Relaxed structures from a DFT study of Re on Ir's site in Ir (Fm-3m)

They can include metastable forms and reference structures, such as a clean host or a free molecule. Learned potentials proposed many of the starting structures, and made any amorphous part.

A periodic cell (Ir215Re), relaxed in r2SCAN:
216
Lattice="0 11.5368 11.5368 11.5368 0 11.5368 11.5368 11.5368 0" pbc="T T T"
Re 0 0 0
Ir 1.908 1.908 0
Ir 3.859 3.859 0
Ir 5.768 5.768 0
Ir 7.678 7.678 0
Ir 9.628 9.628 0
Ir 1.908 0 1.908
Ir 0 1.908 1.908
Ir 3.842 1.922 1.922
Ir 1.922 3.842 1.922
Ir 5.768 3.845 1.924
Ir 3.845 5.768 1.924
Ir 7.692 5.768 1.924
Ir 5.768 7.692 1.924
Ir 9.615 7.695 1.922
Ir 7.695 9.615 1.922
Ir 11.537 9.628 1.908
Ir 9.628 11.537 1.908
Ir 1.922 1.922 3.842
Ir 5.768 1.924 3.845
Ir 3.844 3.844 3.844
Ir 7.691 3.846 3.846
Ir 1.924 5.768 3.845
Ir 5.768 5.768 3.846
Ir 9.613 5.768 3.845
Ir 3.846 7.691 3.846
Ir 7.693 7.693 3.844
Ir 5.768 9.613 3.845
Ir 9.615 9.615 3.842
Ir 13.459 9.615 3.842
Ir 11.537 11.537 3.85
Ir 9.615 13.459 3.842
Ir 3.859 0 3.859
Ir 0 3.859 3.859
Ir 11.537 7.678 3.859
Ir 7.678 11.537 3.859
Ir 5.768 0 5.768
Ir 3.845 1.924 5.768
Ir 7.692 1.924 5.768
Ir 1.924 3.845 5.768
Ir 5.768 3.846 5.768
Ir 9.613 3.845 5.768
Ir 0 5.768 5.768
Ir 3.846 5.768 5.768
Ir 7.691 5.768 5.768
Ir 11.537 5.768 5.768
Ir 1.924 7.692 5.768
Ir 5.768 7.691 5.768
Ir 9.613 7.692 5.768
Ir 13.461 7.692 5.768
Ir 3.845 9.613 5.768
Ir 7.692 9.613 5.768
Ir 11.537 9.615 5.766
Ir 15.381 9.613 5.768
Ir 5.768 11.537 5.768
Ir 9.615 11.537 5.766
Ir 13.459 11.537 5.766
Ir 7.692 13.461 5.768
Ir 11.537 13.459 5.766
Ir 9.613 15.381 5.768
Ir 7.678 0 7.678
Ir 5.768 1.924 7.692
Ir 9.615 1.922 7.695
Ir 3.846 3.846 7.691
Ir 7.693 3.844 7.693
Ir 11.537 3.859 7.678
Ir 1.924 5.768 7.692
Ir 5.768 5.768 7.691
Ir 9.613 5.768 7.692
Ir 13.461 5.768 7.692
Ir 0 7.678 7.678
Ir 3.844 7.693 7.693
Ir 7.691 7.691 7.691
Ir 11.537 7.691 7.691
Ir 15.383 7.691 7.691
Ir 1.922 9.615 7.695
Ir 5.768 9.613 7.692
Ir 9.614 9.614 7.691
Ir 13.46 9.614 7.691
Ir 17.305 9.613 7.692
Ir 3.859 11.537 7.678
Ir 7.691 11.537 7.691
Ir 11.537 11.537 7.691
Ir 15.382 11.537 7.691
Ir 5.768 13.461 7.692
Ir 9.614 13.46 7.691
Ir 13.46 13.46 7.691
Ir 7.691 15.383 7.691
Ir 11.537 15.382 7.691
Ir 9.613 17.305 7.692
Ir 9.628 0 9.628
Ir 7.695 1.922 9.615
Ir 11.537 1.908 9.628
Ir 5.768 3.845 9.613
Ir 9.615 3.842 9.615
Ir 13.459 3.842 9.615
Ir 3.845 5.768 9.613
Ir 7.692 5.768 9.613
Ir 11.537 5.766 9.615
Ir 15.381 5.768 9.613
Ir 1.922 7.695 9.615
Ir 5.768 7.692 9.613
Ir 9.614 7.691 9.614
Ir 13.46 7.691 9.614
Ir 17.305 7.692 9.613
Ir 0 9.628 9.628
Ir 3.842 9.615 9.615
Ir 7.691 9.614 9.614
Ir 11.537 9.614 9.614
Ir 15.382 9.614 9.614
Ir 19.232 9.615 9.615
Ir 1.908 11.537 9.628
Ir 5.766 11.537 9.615
Ir 9.614 11.537 9.614
Ir 13.46 11.537 9.614
Ir 17.307 11.537 9.615
Ir 3.842 13.459 9.615
Ir 7.691 13.46 9.614
Ir 11.537 13.46 9.614
Ir 15.382 13.46 9.614
Ir 5.768 15.381 9.613
Ir 9.614 15.382 9.614
Ir 13.46 15.382 9.614
Ir 7.692 17.305 9.613
Ir 11.537 17.307 9.615
Ir 9.615 19.232 9.615
Ir 9.628 1.908 11.537
Ir 11.537 3.85 11.537
Ir 7.678 3.859 11.537
Ir 5.768 5.768 11.537
Ir 9.615 5.766 11.537
Ir 13.459 5.766 11.537
Ir 3.859 7.678 11.537
Ir 7.691 7.691 11.537
Ir 11.537 7.691 11.537
Ir 15.382 7.691 11.537
Ir 1.908 9.628 11.537
Ir 5.766 9.615 11.537
Ir 9.614 9.614 11.537
Ir 13.46 9.614 11.537
Ir 17.307 9.615 11.537
Ir 3.85 11.537 11.537
Ir 7.691 11.537 11.537
Ir 11.537 11.537 11.537
Ir 15.382 11.537 11.537
Ir 19.224 11.537 11.537
Ir 5.766 13.459 11.537
Ir 9.614 13.46 11.537
Ir 13.46 13.46 11.537
Ir 17.307 13.459 11.537
Ir 7.691 15.382 11.537
Ir 11.537 15.382 11.537
Ir 15.382 15.382 11.537
Ir 9.615 17.307 11.537
Ir 13.459 17.307 11.537
Ir 11.537 19.224 11.537
Ir 9.615 3.842 13.459
Ir 7.692 5.768 13.461
Ir 11.537 5.766 13.459
Ir 5.768 7.692 13.461
Ir 9.614 7.691 13.46
Ir 13.46 7.691 13.46
Ir 3.842 9.615 13.459
Ir 7.691 9.614 13.46
Ir 11.537 9.614 13.46
Ir 15.382 9.614 13.46
Ir 5.766 11.537 13.459
Ir 9.614 11.537 13.46
Ir 13.46 11.537 13.46
Ir 17.307 11.537 13.459
Ir 7.691 13.46 13.46
Ir 11.537 13.46 13.46
Ir 15.382 13.46 13.46
Ir 19.232 13.459 13.459
Ir 9.614 15.382 13.46
Ir 13.46 15.382 13.46
Ir 17.305 15.381 13.461
Ir 11.537 17.307 13.459
Ir 15.381 17.305 13.461
Ir 13.459 19.232 13.459
Ir 9.613 5.768 15.381
Ir 7.691 7.691 15.383
Ir 11.537 7.691 15.382
Ir 5.768 9.613 15.381
Ir 9.614 9.614 15.382
Ir 13.46 9.614 15.382
Ir 7.691 11.537 15.382
Ir 11.537 11.537 15.382
Ir 15.382 11.537 15.382
Ir 9.614 13.46 15.382
Ir 13.46 13.46 15.382
Ir 17.305 13.461 15.381
Ir 11.537 15.382 15.382
Ir 15.383 15.383 15.383
Ir 19.23 15.381 15.381
Ir 13.461 17.305 15.381
Ir 17.305 17.305 15.383
Ir 15.381 19.23 15.381
Ir 9.613 7.692 17.305
Ir 7.692 9.613 17.305
Ir 11.537 9.615 17.307
Ir 9.615 11.537 17.307
Ir 13.459 11.537 17.307
Ir 11.537 13.459 17.307
Ir 15.381 13.461 17.305
Ir 13.461 15.381 17.305
Ir 17.305 15.383 17.305
Ir 15.383 17.305 17.305
Ir 19.227 17.305 17.305
Ir 17.305 19.227 17.305
Ir 9.615 9.615 19.232
Ir 11.537 11.537 19.224
Ir 13.459 13.459 19.232
Ir 15.381 15.381 19.23
Ir 17.305 17.305 19.227
Ir 19.23 19.23 19.23
